Relaxed point defects in Rh3SnInSe2 (R-3m)

Each is one defect in a periodic cell, named by the atoms that it adds and removes. Nearby atoms may have rearranged, and its site needn't be the most stable one. Unless it was free, the lattice is the bulk crystal's, which may come from another functional.

One Rh vacancy (In8Rh23Se16Sn8, charge -3), relaxed in r2SCAN:
55
Lattice="11.3079 0 0 5.6539 -9.7929 0 5.6539 -3.2643 -9.4866" pbc="T T T"
In 8.481 -8.149 -9.484
Se 14.141 -11.448 -8.875
Se 19.793 -11.412 -8.901
Se 11.269 -6.517 -8.89
Se 17.008 -6.523 -8.892
Sn 14.139 -4.886 -7.351
Rh 12.722 -7.342 -7.151
Rh 15.552 -7.338 -7.152
Rh 9.897 -12.225 -7.137
Rh 18.385 -12.224 -7.132
Rh 8.487 -9.794 -7.116
Sn 11.339 -9.794 -7.116
Rh 14.14 -9.793 -7.118
Sn 16.939 -9.793 -7.118
Rh 7.072 -7.366 -7.098
Rh 9.892 -7.363 -7.103
Rh 5.66 -4.897 -7.117
Rh 11.311 -4.897 -7.116
Rh 7.071 -2.454 -7.082
Rh 9.9 -2.452 -7.083
Sn 8.483 -4.908 -6.883
Se 14.136 -8.139 -5.359
Se 8.486 -8.175 -5.332
Se 5.616 -3.271 -5.342
Se 11.354 -3.276 -5.344
In 14.143 -1.645 -4.75
In 5.694 -6.509 -4.728
In 11.269 -6.51 -4.725
In 8.486 -1.709 -4.649
Se 11.375 -9.811 -4.13
Se 16.909 -9.812 -4.131
Se 14.137 -4.917 -4.138
Se 8.484 -4.606 -4.089
Rh 7.087 -10.592 -2.404
Rh 9.892 -10.601 -2.409
Rh 5.654 -8.161 -2.374
Rh 11.314 -8.162 -2.372
Sn 8.487 -8.098 -2.422
Rh 7.05 -5.612 -2.405
Rh 9.911 -5.611 -2.405
Rh 2.83 -3.264 -2.374
Sn 5.653 -3.268 -2.374
Sn 11.316 -3.262 -2.374
Sn 14.136 -8.225 -2.325
Rh 12.732 -5.722 -2.338
Rh 15.538 -5.726 -2.341
Rh 7.059 -0.922 -2.343
Rh 9.92 -0.92 -2.342
Se 8.486 -1.924 -0.657
Se 5.714 -6.511 -0.616
Se 11.25 -6.511 -0.617
Se 2.833 -1.612 -0.61
In 8.484 -4.822 -0.098
In 5.7 -0.018 -0.023
In 11.277 -0.022 -0.019

One Sn vacancy (In8Rh24Se16Sn7, charge +4), relaxed in r2SCAN:
55
Lattice="11.3079 0 0 5.6539 -9.7929 0 5.6539 -3.2643 -9.4866" pbc="T T T"
In 8.49 -8.169 -9.471
In 14.111 -8.164 -9.473
In 11.303 -3.3 -9.463
In 5.649 -3.256 -9.444
Se 14.16 -11.431 -8.88
Se 19.767 -11.433 -8.881
Se 11.31 -6.494 -8.922
Se 16.963 -6.534 -8.923
Rh 5.658 -4.862 -7.165
Rh 9.908 -12.227 -7.089
Rh 12.707 -12.223 -7.09
Sn 11.31 -9.796 -7.117
Rh 14.166 -9.793 -7.123
Sn 16.962 -9.796 -7.117
Rh 19.756 -9.799 -7.113
Rh 9.914 -7.373 -7.142
Rh 12.713 -7.361 -7.146
Rh 7.077 -7.315 -7.141
Rh 15.556 -7.322 -7.131
Sn 8.483 -4.899 -7.117
Rh 11.301 -4.937 -7.072
Sn 14.137 -4.9 -7.117
Rh 9.89 -2.479 -7.093
Rh 12.72 -2.482 -7.103
Se 8.458 -8.163 -5.355
Se 14.159 -8.16 -5.354
Se 5.654 -3.307 -5.312
Se 11.311 -3.267 -5.311
In 14.129 -11.424 -4.763
In 5.659 -6.499 -4.772
In 11.314 -6.544 -4.791
In 2.854 -1.638 -4.762
Se 11.312 -9.81 -4.183
Se 16.972 -9.755 -4.117
Se 8.406 -4.882 -4.122
Se 14.214 -4.897 -4.13
Rh 11.322 -8.147 -2.465
Rh 15.54 -10.58 -2.35
Rh 9.862 -10.492 -2.392
Rh 12.758 -10.503 -2.402
Sn 8.483 -8.166 -2.376
Sn 14.137 -8.164 -2.373
Rh 7.103 -5.843 -2.358
Rh 9.888 -5.753 -2.409
Rh 12.731 -5.752 -2.4
Rh 8.664 -3.271 -2.362
Sn 11.308 -3.269 -2.375
Rh 13.952 -3.267 -2.383
Rh 7.077 -10.576 -2.34
Rh 5.639 -8.184 -2.28
Rh 15.515 -5.826 -2.347
Se 11.3 -6.574 -0.631
Se 5.653 -6.519 -0.565
Se 2.904 -1.653 -0.625
Se 8.404 -1.638 -0.617

One Sn vacancy (In8Rh24Se16Sn7, charge -2), relaxed in r2SCAN:
55
Lattice="11.3079 0 0 5.6539 -9.7929 0 5.6539 -3.2643 -9.4866" pbc="T T T"
In 22.609 -13.054 -9.485
Se 14.138 -11.432 -8.887
Se 19.786 -11.433 -8.89
Se 16.963 -6.571 -8.908
Se 11.316 -6.487 -8.91
Rh 16.97 -4.88 -7.177
Sn 11.308 -9.796 -7.118
Rh 14.137 -9.791 -7.123
Sn 16.962 -9.796 -7.117
Rh 19.783 -9.802 -7.112
Rh 9.906 -7.352 -7.138
Rh 7.074 -7.337 -7.111
Rh 12.712 -7.338 -7.121
Rh 15.548 -7.336 -7.109
Sn 8.481 -4.899 -7.118
Rh 11.295 -4.92 -7.059
Sn 14.135 -4.9 -7.118
Rh 4.251 -2.459 -7.11
Rh 7.058 -2.451 -7.098
Rh 9.89 -2.459 -7.119
Rh 12.723 -2.469 -7.127
Se 8.481 -8.163 -5.347
Se 14.141 -8.161 -5.344
Se 5.648 -3.314 -5.324
Se 11.31 -3.231 -5.326
In 5.655 -6.488 -4.728
In 11.316 -6.539 -4.75
In 2.885 -1.666 -4.719
In 8.433 -1.669 -4.719
Se 11.31 -9.86 -4.142
Se 16.971 -9.774 -4.124
Se 8.445 -4.885 -4.139
Se 14.173 -4.872 -4.132
Rh 15.547 -10.594 -2.358
Rh 9.854 -10.528 -2.361
Rh 12.764 -10.545 -2.369
Sn 8.484 -8.165 -2.375
Rh 11.328 -8.161 -2.433
Sn 14.137 -8.165 -2.373
Rh 7.115 -5.805 -2.386
Rh 15.514 -5.782 -2.383
Rh 9.901 -5.742 -2.405
Rh 12.733 -5.744 -2.386
Rh 8.608 -3.277 -2.376
Sn 11.308 -3.268 -2.374
Rh 14.007 -3.261 -2.37
Rh 7.07 -10.582 -2.348
Rh 16.938 -8.17 -2.314
Se 11.3 -6.555 -0.624
Se 5.655 -6.468 -0.607
Se 2.864 -1.65 -0.609
Se 8.444 -1.663 -0.616
In 2.877 -4.869 -0.03
In 8.426 -4.869 -0.029
In 5.659 -0.048 -0.021

One Sn vacancy (In8Rh24Se16Sn7, charge +3, atomic moments summing to 0.9 μB), relaxed in r2SCAN:
55
Lattice="11.3079 0 0 5.6539 -9.7929 0 5.6539 -3.2643 -9.4866" pbc="T T T"
In 8.503 -8.151 -9.473
In 14.1 -8.149 -9.473
In 5.649 -3.26 -9.451
In 11.305 -3.302 -9.469
Se 14.155 -11.425 -8.886
Se 19.773 -11.428 -8.889
Se 11.313 -6.507 -8.918
Se 16.961 -6.544 -8.912
Rh 5.658 -4.872 -7.155
Rh 9.911 -12.234 -7.107
Rh 12.712 -12.234 -7.102
Sn 11.31 -9.796 -7.117
Rh 14.148 -9.792 -7.123
Sn 16.963 -9.796 -7.117
Rh 19.771 -9.801 -7.113
Rh 9.909 -7.364 -7.133
Rh 12.71 -7.353 -7.126
Rh 7.074 -7.329 -7.128
Rh 15.547 -7.329 -7.125
Sn 8.482 -4.899 -7.117
Rh 11.298 -4.928 -7.083
Sn 14.137 -4.9 -7.117
Rh 9.894 -2.465 -7.104
Rh 12.728 -2.476 -7.11
Se 8.465 -8.169 -5.349
Se 14.154 -8.166 -5.345
Se 5.652 -3.295 -5.318
Se 11.312 -3.258 -5.323
In 5.659 -6.495 -4.766
In 11.316 -6.54 -4.783
In 2.867 -1.652 -4.762
In 8.46 -1.651 -4.761
Se 11.311 -9.817 -4.168
Se 16.971 -9.764 -4.122
Se 8.424 -4.881 -4.135
Se 14.199 -4.882 -4.136
Rh 9.854 -10.515 -2.389
Rh 12.766 -10.517 -2.395
Sn 8.485 -8.166 -2.373
Rh 11.319 -8.159 -2.435
Sn 14.136 -8.163 -2.373
Rh 7.11 -5.822 -2.362
Rh 15.51 -5.81 -2.355
Rh 9.893 -5.749 -2.408
Rh 12.729 -5.749 -2.4
Rh 8.643 -3.272 -2.37
Sn 11.307 -3.27 -2.375
Rh 13.969 -3.263 -2.377
Rh 7.072 -10.578 -2.341
Rh 15.546 -10.583 -2.349
Rh 5.641 -8.175 -2.309
Se 11.302 -6.564 -0.626
Se 5.654 -6.512 -0.58
Se 2.885 -1.655 -0.613
Se 8.421 -1.653 -0.612

One Sn vacancy (In8Rh24Se16Sn7, charge +1, atomic moments summing to 0.8 μB), relaxed in r2SCAN:
55
Lattice="11.3079 0 0 5.6539 -9.7929 0 5.6539 -3.2643 -9.4866" pbc="T T T"
In 8.514 -8.139 -9.484
In 5.648 -3.26 -9.462
In 11.309 -3.311 -9.482
Se 14.146 -11.427 -8.889
Se 19.779 -11.424 -8.891
Se 16.961 -6.554 -8.903
Se 11.319 -6.509 -8.914
Rh 16.962 -4.876 -7.158
Rh 9.909 -12.236 -7.115
Sn 11.31 -9.797 -7.117
Rh 14.145 -9.794 -7.125
Sn 16.964 -9.797 -7.117
Rh 19.773 -9.798 -7.112
Rh 9.908 -7.357 -7.133
Rh 12.712 -7.35 -7.115
Rh 7.074 -7.331 -7.114
Rh 15.546 -7.335 -7.116
Sn 8.482 -4.9 -7.115
Rh 11.297 -4.924 -7.081
Sn 14.137 -4.899 -7.118
Rh 9.893 -2.462 -7.113
Rh 12.73 -2.472 -7.122
Rh 7.06 -2.448 -7.104
Se 8.476 -8.168 -5.346
Se 14.151 -8.171 -5.342
Se 5.648 -3.293 -5.322
Se 11.316 -3.249 -5.332
In 5.656 -6.486 -4.753
In 11.311 -6.539 -4.771
In 2.873 -1.665 -4.751
In 8.447 -1.662 -4.749
Se 11.308 -9.837 -4.153
Se 16.969 -9.766 -4.124
Se 8.438 -4.875 -4.141
Se 14.177 -4.877 -4.14
Rh 15.549 -10.583 -2.353
Rh 9.854 -10.534 -2.377
Rh 12.773 -10.529 -2.381
Sn 8.486 -8.162 -2.376
Rh 11.319 -8.165 -2.424
Sn 14.137 -8.165 -2.37
Rh 7.106 -5.798 -2.38
Rh 15.499 -5.801 -2.365
Rh 9.895 -5.745 -2.401
Rh 12.725 -5.747 -2.396
Rh 8.619 -3.262 -2.377
Sn 11.307 -3.271 -2.375
Rh 13.995 -3.272 -2.37
Rh 7.071 -10.583 -2.346
Rh 5.636 -8.168 -2.319
Se 11.304 -6.562 -0.624
Se 5.661 -6.492 -0.596
Se 2.874 -1.661 -0.606
Se 8.445 -1.657 -0.608
In 8.44 -4.873 -0.001

One interstitial Rh atom (In8Rh25Se16Sn8, charge +1), relaxed in r2SCAN:
57
Lattice="11.3079 0 0 5.6539 -9.7929 0 5.6539 -3.2643 -9.4866" pbc="T T T"
In 11.346 -3.353 -9.469
In 16.962 -3.292 -9.482
Se 14.219 -11.675 -8.981
Se 19.776 -11.45 -8.852
Se 16.942 -6.584 -8.856
Se 11.275 -6.524 -8.868
Rh 15.339 -9.627 -8.728
Rh 12.736 -12.245 -7.165
Rh 8.519 -9.825 -7.063
Sn 11.204 -9.808 -7.126
Rh 7.099 -7.361 -7.1
Rh 9.917 -7.366 -7.08
Rh 15.577 -7.407 -7.058
Rh 12.745 -7.261 -7.055
Sn 8.485 -4.9 -7.106
Rh 11.239 -4.886 -7.099
Sn 14.159 -4.905 -7.075
Rh 16.976 -4.929 -7.111
Rh 4.269 -2.483 -7.13
Rh 12.749 -2.5 -7.055
Rh 15.549 -12.197 -7.032
Sn 17.15 -9.82 -6.876
Rh 13.805 -9.843 -6.754
Se 5.692 -3.271 -5.365
Se 8.5 -8.157 -5.312
Se 14.13 -8.072 -5.284
Se 11.307 -3.295 -5.303
In 5.673 -6.523 -4.736
In 11.283 -6.525 -4.72
In 2.86 -1.664 -4.723
In 8.55 -1.71 -4.666
Se 11.332 -9.901 -4.189
Se 14.158 -4.91 -4.163
Se 16.971 -9.77 -4.095
Se 8.512 -4.943 -4.107
Rh 11.347 -8.158 -2.536
Rh 9.889 -10.602 -2.357
Sn 8.505 -8.203 -2.397
Sn 14.134 -8.183 -2.363
Rh 15.495 -5.803 -2.364
Rh 6.999 -5.682 -2.416
Rh 12.664 -5.628 -2.408
Rh 2.939 -3.288 -2.41
Sn 5.65 -3.264 -2.418
Rh 8.469 -3.254 -2.415
Rh 12.719 -0.907 -2.388
Rh 9.9 -0.817 -2.352
Rh 5.735 -8.18 -2.308
Rh 9.826 -5.777 -2.273
Sn 11.293 -3.297 -2.333
Rh 7.054 -0.821 -2.325
Se 11.515 -6.736 -0.645
Se 5.65 -6.519 -0.585
Se 2.822 -1.688 -0.608
Se 8.498 -1.628 -0.591
In 8.131 -4.558 -0.093
In 14.121 -4.914 -0.004

One interstitial Rh atom (In8Rh25Se16Sn8, charge +3), relaxed in r2SCAN:
57
Lattice="11.3079 0 0 5.6539 -9.7929 0 5.6539 -3.2643 -9.4866" pbc="T T T"
In 8.51 -8.165 -9.467
In 11.334 -3.355 -9.47
Se 14.144 -11.702 -8.979
Se 19.769 -11.417 -8.857
Se 16.961 -6.554 -8.862
Se 11.295 -6.513 -8.865
Rh 15.406 -9.733 -8.69
Rh 15.574 -2.491 -7.15
Rh 15.564 -12.205 -7.119
Sn 11.186 -9.82 -7.129
Rh 7.107 -7.355 -7.108
Rh 9.931 -7.351 -7.08
Rh 15.579 -7.444 -7.107
Sn 8.482 -4.901 -7.101
Rh 11.254 -4.877 -7.089
Sn 14.15 -4.893 -7.102
Rh 16.957 -4.947 -7.079
Rh 7.086 -2.481 -7.107
Rh 12.745 -2.487 -7.056
Rh 8.535 -9.816 -7.041
Rh 12.757 -7.24 -7.05
Rh 13.78 -9.828 -6.783
Sn 17.204 -9.797 -6.845
Se 8.514 -8.135 -5.308
Se 14.15 -8.07 -5.299
Se 5.653 -3.281 -5.349
Se 11.285 -3.272 -5.318
In 5.699 -6.536 -4.737
In 11.284 -6.528 -4.722
In 2.846 -1.658 -4.728
In 8.488 -1.729 -4.678
Se 11.332 -9.894 -4.176
Se 14.181 -4.922 -4.152
Se 16.966 -9.794 -4.107
Se 8.511 -4.954 -4.092
Rh 11.381 -8.173 -2.52
Rh 5.678 -8.167 -2.354
Sn 8.49 -8.217 -2.4
Sn 14.152 -8.192 -2.364
Rh 6.984 -5.683 -2.404
Rh 12.674 -5.588 -2.418
Rh 2.947 -3.271 -2.45
Sn 5.663 -3.262 -2.388
Rh 8.451 -3.258 -2.405
Rh 12.727 -0.881 -2.386
Rh 9.901 -0.84 -2.367
Rh 15.474 -5.779 -2.319
Sn 11.287 -3.267 -2.347
Rh 4.247 -0.807 -2.336
Rh 7.063 -0.81 -2.328
Rh 9.809 -5.782 -2.226
Se 11.479 -6.685 -0.706
Se 5.656 -6.543 -0.586
Se 2.811 -1.71 -0.614
Se 8.497 -1.629 -0.594
In 8.192 -4.583 -0.056
In 11.27 -0.03 -0.005

One interstitial Rh atom (In8Rh25Se16Sn8, charge -1), relaxed in r2SCAN:
57
Lattice="11.3079 0 0 5.6539 -9.7929 0 5.6539 -3.2643 -9.4866" pbc="T T T"
Rh 15.425 -10.411 -9.465
In 8.622 -8.052 -9.455
In 14.09 -8.11 -9.458
In 16.801 -3.338 -9.456
In 11.315 -3.258 -9.45
Se 13.83 -11.985 -8.866
Se 19.836 -11.433 -8.841
Se 11.328 -6.525 -8.85
Se 16.944 -6.539 -8.832
Rh 8.501 -9.825 -7.051
Rh 14.232 -9.756 -7.078
Sn 16.942 -9.793 -7.109
Rh 9.903 -7.368 -7.073
Rh 18.355 -7.388 -7.069
Rh 12.726 -7.34 -7.063
Rh 5.729 -4.867 -7.088
Rh 11.28 -4.893 -7.084
Sn 14.127 -4.891 -7.062
Rh 9.825 -2.469 -7.119
Rh 15.539 -2.478 -7.051
Rh 12.714 -2.448 -7.115
Sn 11.32 -9.768 -7.042
Rh 15.538 -7.273 -6.995
Sn 8.475 -4.943 -7.039
Rh 12.65 -12.099 -6.859
Se 8.482 -8.181 -5.303
Se 14.108 -8.191 -5.289
Se 11.274 -3.227 -5.346
Se 5.591 -3.305 -5.237
In 14.112 -11.368 -4.695
In 5.659 -6.561 -4.707
In 11.271 -6.473 -4.744
In 2.823 -1.622 -4.714
Se 14.213 -4.87 -4.2
Se 16.962 -9.784 -4.113
Se 11.303 -9.71 -4.068
Se 8.481 -4.886 -4.14
Rh 12.634 -5.578 -2.592
Sn 14.159 -8.183 -2.383
Rh 9.81 -5.791 -2.4
Rh 15.495 -5.783 -2.351
Rh 7 -5.67 -2.418
Rh 2.883 -3.287 -2.368
Sn 5.646 -3.261 -2.362
Rh 8.485 -3.279 -2.359
Sn 11.28 -3.266 -2.393
Rh 12.721 -0.887 -2.383
Rh 5.737 -8.179 -2.314
Sn 8.48 -8.152 -2.32
Rh 4.234 -0.806 -2.333
Rh 7.06 -0.82 -2.338
Rh 9.89 -0.82 -2.35
Rh 11.338 -8.127 -2.239
Se 5.661 -6.515 -0.584
Se 11.894 -6.455 -0.568
Se 2.81 -1.675 -0.588
Se 8.467 -1.663 -0.574

One interstitial Rh atom (In8Rh25Se16Sn8, charge +2, atomic moments summing to 0.9 μB), relaxed in r2SCAN:
57
Lattice="11.3079 0 0 5.6539 -9.7929 0 5.6539 -3.2643 -9.4866" pbc="T T T"
In 8.484 -8.17 -9.481
In 11.341 -3.356 -9.472
In 16.949 -3.294 -9.485
Se 14.194 -11.692 -8.984
Se 19.772 -11.438 -8.856
Se 16.946 -6.576 -8.859
Se 11.285 -6.516 -8.866
Rh 15.365 -9.671 -8.712
Rh 15.557 -12.191 -7.066
Rh 8.522 -9.818 -7.06
Sn 11.194 -9.813 -7.125
Rh 7.108 -7.352 -7.104
Rh 9.929 -7.36 -7.076
Rh 15.582 -7.421 -7.067
Rh 12.754 -7.243 -7.051
Sn 8.483 -4.899 -7.106
Rh 11.24 -4.877 -7.095
Sn 14.157 -4.897 -7.084
Rh 16.967 -4.934 -7.106
Rh 7.084 -2.462 -7.148
Rh 12.746 -2.492 -7.054
Rh 15.573 -2.482 -7.136
Sn 17.173 -9.805 -6.858
Rh 13.788 -9.829 -6.771
Se 5.68 -3.278 -5.363
Se 8.506 -8.149 -5.311
Se 14.138 -8.07 -5.289
Se 11.298 -3.283 -5.308
In 5.681 -6.525 -4.735
In 11.284 -6.53 -4.72
In 2.853 -1.663 -4.726
In 8.523 -1.72 -4.676
Se 11.329 -9.894 -4.184
Se 14.17 -4.913 -4.158
Se 16.972 -9.78 -4.099
Se 8.515 -4.954 -4.096
Rh 11.365 -8.173 -2.52
Sn 8.499 -8.219 -2.395
Sn 14.142 -8.191 -2.364
Rh 6.985 -5.671 -2.408
Rh 12.664 -5.611 -2.424
Rh 2.943 -3.289 -2.42
Sn 5.657 -3.262 -2.411
Rh 8.475 -3.257 -2.411
Rh 12.723 -0.901 -2.386
Rh 4.242 -0.817 -2.354
Rh 9.899 -0.821 -2.358
Rh 5.721 -8.174 -2.325
Rh 15.479 -5.802 -2.345
Sn 11.289 -3.283 -2.338
Rh 7.058 -0.824 -2.335
Rh 9.813 -5.789 -2.238
Se 11.497 -6.705 -0.676
Se 5.65 -6.529 -0.584
Se 2.82 -1.7 -0.609
Se 8.496 -1.628 -0.593
In 8.148 -4.57 -0.076

One interstitial In atom (In9Rh24Se16Sn8, charge +1), loosely relaxed in r2SCAN:
57
Lattice="11.3079 0 0 5.6539 -9.7929 0 5.6539 -3.2643 -9.4866" pbc="T T T"
In 8.512 -8.185 -9.451
In 5.659 -3.295 -9.458
In 11.315 -3.338 -9.449
In 15.408 -8.908 -9.215
Se 14.131 -11.516 -8.851
Se 19.828 -11.472 -8.866
Se 17.028 -6.528 -8.832
Se 11.046 -6.399 -8.828
Rh 8.54 -9.854 -7.063
Sn 11.312 -9.824 -7.06
Rh 12.691 -7.349 -7.059
Sn 14.136 -4.934 -7.053
Rh 4.274 -2.502 -7.092
Rh 7.079 -2.492 -7.063
Rh 12.773 -2.507 -7.077
Rh 14.107 -9.839 -7.038
Rh 7.074 -7.401 -7.017
Rh 9.879 -7.39 -6.989
Rh 15.567 -7.365 -7.021
Rh 5.663 -4.936 -7.043
Sn 8.483 -4.922 -7.005
Rh 11.3 -4.897 -6.983
Rh 9.926 -2.448 -7.047
Sn 17.097 -9.888 -6.863
Se 8.48 -8.239 -5.264
Se 14.104 -8.177 -5.327
Se 5.671 -3.294 -5.315
Se 11.34 -3.243 -5.279
In 11.295 -6.556 -4.698
In 16.963 -6.576 -4.719
In 2.864 -1.678 -4.714
In 8.487 -1.655 -4.725
Se 14.149 -4.93 -4.156
Se 11.3 -9.869 -4.144
Se 16.989 -9.84 -4.091
Se 8.515 -4.951 -4.149
Rh 7.056 -5.762 -2.454
Sn 5.58 -3.257 -2.514
Rh 5.689 -8.207 -2.36
Sn 8.524 -8.187 -2.364
Rh 11.323 -8.207 -2.438
Sn 14.173 -8.224 -2.43
Rh 9.912 -5.745 -2.413
Rh 12.747 -5.745 -2.412
Rh 15.561 -5.747 -2.4
Rh 8.495 -3.281 -2.449
Sn 11.327 -3.327 -2.358
Rh 14.135 -3.291 -2.381
Rh 7.073 -0.868 -2.381
Rh 9.922 -0.876 -2.362
Rh 1.431 -0.856 -2.332
Rh 4.238 -0.836 -2.326
Se 5.639 -6.585 -0.599
Se 2.828 -1.691 -0.562
Se 8.498 -1.647 -0.592
Se 11.802 -6.864 -0.523
In 7.497 -4.372 -0.204

One interstitial In atom (In9Rh24Se16Sn8, charge +3), loosely relaxed in r2SCAN:
57
Lattice="11.3079 0 0 5.6539 -9.7929 0 5.6539 -3.2643 -9.4866" pbc="T T T"
In 11.304 -13.034 -9.476
In 8.478 -8.13 -9.467
In 14.118 -8.128 -9.467
In 16.906 -11.706 -9.112
Se 19.812 -11.397 -8.851
Se 16.959 -6.49 -8.871
Se 14.066 -11.393 -8.847
Se 11.299 -6.845 -8.822
Rh 11.32 -4.904 -7.164
Rh 5.652 -4.804 -7.165
Rh 14.195 -9.73 -7.111
Rh 19.737 -9.72 -7.125
Rh 15.544 -7.239 -7.055
Sn 8.46 -4.865 -7.083
Sn 14.131 -4.861 -7.083
Rh 9.869 -12.165 -7.03
Rh 12.686 -12.137 -7.025
Sn 11.29 -9.759 -7.032
Rh 12.725 -7.353 -6.99
Rh 9.868 -7.326 -6.981
Rh 7.054 -7.244 -7.047
Rh 9.821 -2.456 -6.984
Rh 12.728 -2.408 -6.992
Sn 16.958 -9.61 -6.874
Se 8.429 -8.159 -5.291
Se 14.177 -8.156 -5.293
Se 5.632 -3.258 -5.338
Se 11.294 -3.337 -5.345
In 8.473 -11.391 -4.727
In 14.129 -11.393 -4.727
In 5.646 -6.509 -4.716
In 11.298 -6.499 -4.736
Se 8.408 -4.837 -4.159
Se 14.182 -4.836 -4.163
Se 11.306 -9.661 -4.1
Se 16.971 -9.748 -4.115
Sn 5.643 -3.362 -2.559
Rh 9.891 -10.636 -2.464
Rh 12.779 -10.56 -2.472
Rh 9.876 -5.664 -2.491
Rh 12.735 -5.706 -2.503
Rh 7.091 -10.595 -2.411
Sn 8.473 -8.135 -2.367
Sn 14.138 -8.133 -2.37
Rh 7.056 -5.741 -2.378
Rh 15.548 -5.724 -2.387
Sn 11.307 -3.235 -2.431
Rh 9.916 -0.851 -2.419
Rh 16.939 -8.174 -2.313
Rh 11.272 -8.112 -2.269
Rh 8.439 -3.273 -2.334
Rh 14.113 -3.284 -2.323
Se 5.638 -6.515 -0.576
Se 11.301 -6.117 -0.644
Se 2.795 -1.605 -0.602
Se 8.532 -1.605 -0.605
In 5.7 -1.208 -0.306

One interstitial Sn atom (In8Rh24Se16Sn9, charge +2), loosely relaxed in r2SCAN:
57
Lattice="11.3079 0 0 5.6539 -9.7929 0 5.6539 -3.2643 -9.4866" pbc="T T T"
In 8.476 -8.113 -9.453
In 16.99 -13.01 -9.437
In 5.651 -3.288 -9.44
In 14.349 -8.04 -9.32
Se 19.827 -11.477 -8.885
Se 11.359 -6.494 -8.907
Se 14.118 -11.422 -8.821
Se 17.057 -6.527 -8.781
Rh 19.64 -9.733 -7.258
Rh 15.615 -12.156 -7.1
Sn 11.331 -9.76 -7.059
Rh 14.057 -9.774 -7.091
Sn 16.976 -9.764 -7.059
Rh 9.977 -7.382 -7.144
Rh 15.601 -7.396 -7.063
Rh 12.767 -7.258 -7.092
Sn 8.574 -4.851 -7.116
Sn 14.12 -4.858 -7.112
Rh 11.325 -4.841 -7.145
Rh 16.816 -4.83 -7.119
Rh 12.791 -2.453 -7.074
Rh 9.926 -12.091 -7.002
Rh 7.116 -2.516 -7.047
Rh 7.132 -7.139 -6.882
Se 8.686 -8.32 -5.396
Se 14.106 -8.168 -5.313
Se 5.664 -3.261 -5.292
Se 11.341 -3.23 -5.332
In 16.52 -6.447 -4.767
In 14.117 -11.359 -4.735
In 11.331 -6.524 -4.728
In 14.099 -1.651 -4.708
Se 8.867 -4.715 -4.271
Se 16.978 -9.764 -4.106
Se 11.288 -9.706 -4.08
Se 14.042 -4.872 -4.08
Rh 7.623 -6.741 -3.96
Rh 15.51 -10.611 -2.403
Sn 5.488 -2.969 -2.398
Rh 7.065 -0.817 -2.366
Rh 9.856 -10.51 -2.292
Rh 5.695 -8.232 -2.296
Sn 14.138 -8.184 -2.334
Rh 11.422 -8.119 -2.278
Rh 9.753 -5.858 -2.336
Rh 15.422 -5.827 -2.349
Rh 12.555 -5.568 -2.312
Rh 2.853 -3.262 -2.311
Rh 8.524 -3.295 -2.255
Sn 11.271 -3.231 -2.301
Rh 12.674 -0.897 -2.347
Sn 8.477 -8.321 -2.125
Sn 6.84 -5.331 -2.069
Se 8.489 -1.586 -0.574
Se 11.249 -6.482 -0.536
Se 2.79 -1.633 -0.541
Se 5.463 -6.652 -0.432

One interstitial Sn atom (In8Rh24Se16Sn9, charge +4), loosely relaxed in r2SCAN:
57
Lattice="11.3079 0 0 5.6539 -9.7929 0 5.6539 -3.2643 -9.4866" pbc="T T T"
In 15.331 -8.679 -9.229
Se 14.127 -11.44 -8.902
Se 19.781 -11.446 -8.917
Se 17.012 -6.451 -8.894
Se 10.951 -6.288 -8.858
Rh 12.621 -7.389 -7.212
Rh 15.523 -2.506 -7.156
Rh 12.702 -12.163 -7.118
Sn 11.249 -9.808 -7.124
Rh 14.243 -9.8 -7.081
Rh 19.805 -9.823 -7.129
Rh 18.315 -7.414 -7.101
Rh 9.789 -7.319 -7.059
Rh 15.502 -7.201 -7.058
Rh 5.757 -4.878 -7.085
Sn 8.454 -4.891 -7.056
Sn 14.1 -4.873 -7.123
Rh 9.866 -2.524 -7.144
Rh 12.7 -2.465 -7.132
Rh 11.308 -4.898 -6.962
Sn 17.037 -9.875 -6.931
Se 14.054 -8.115 -5.422
Se 5.652 -3.231 -5.382
Se 8.413 -8.217 -5.337
Se 11.282 -3.201 -5.319
In 14.11 -11.42 -4.768
In 19.765 -11.43 -4.77
In 11.286 -6.535 -4.771
In 16.935 -6.529 -4.768
Se 11.288 -9.871 -4.221
Se 16.927 -9.839 -4.158
Se 14.167 -4.846 -4.203
Se 8.506 -4.937 -4.113
Rh 11.306 -8.181 -2.569
Sn 5.515 -3.17 -2.615
Sn 14.107 -8.179 -2.474
Rh 16.79 -8.189 -2.465
Rh 7.079 -5.873 -2.455
Rh 12.797 -5.748 -2.48
Rh 9.859 -10.587 -2.405
Rh 12.702 -10.577 -2.402
Rh 7.043 -10.548 -2.371
Sn 8.494 -8.189 -2.405
Rh 9.971 -5.705 -2.386
Rh 4.266 -5.637 -2.431
Rh 8.343 -3.296 -2.385
Sn 11.315 -3.272 -2.403
Rh 14.061 -3.235 -2.415
Rh 9.866 -0.906 -2.436
Se 11.603 -6.756 -0.693
Se 5.539 -6.634 -0.641
Se 2.789 -1.623 -0.619
Se 8.457 -1.598 -0.627
Sn 7.263 -4.416 -0.312
In 11.285 -9.78 -0.03
In 14.099 -4.906 -0.027
In 11.297 -0.01 -0.021
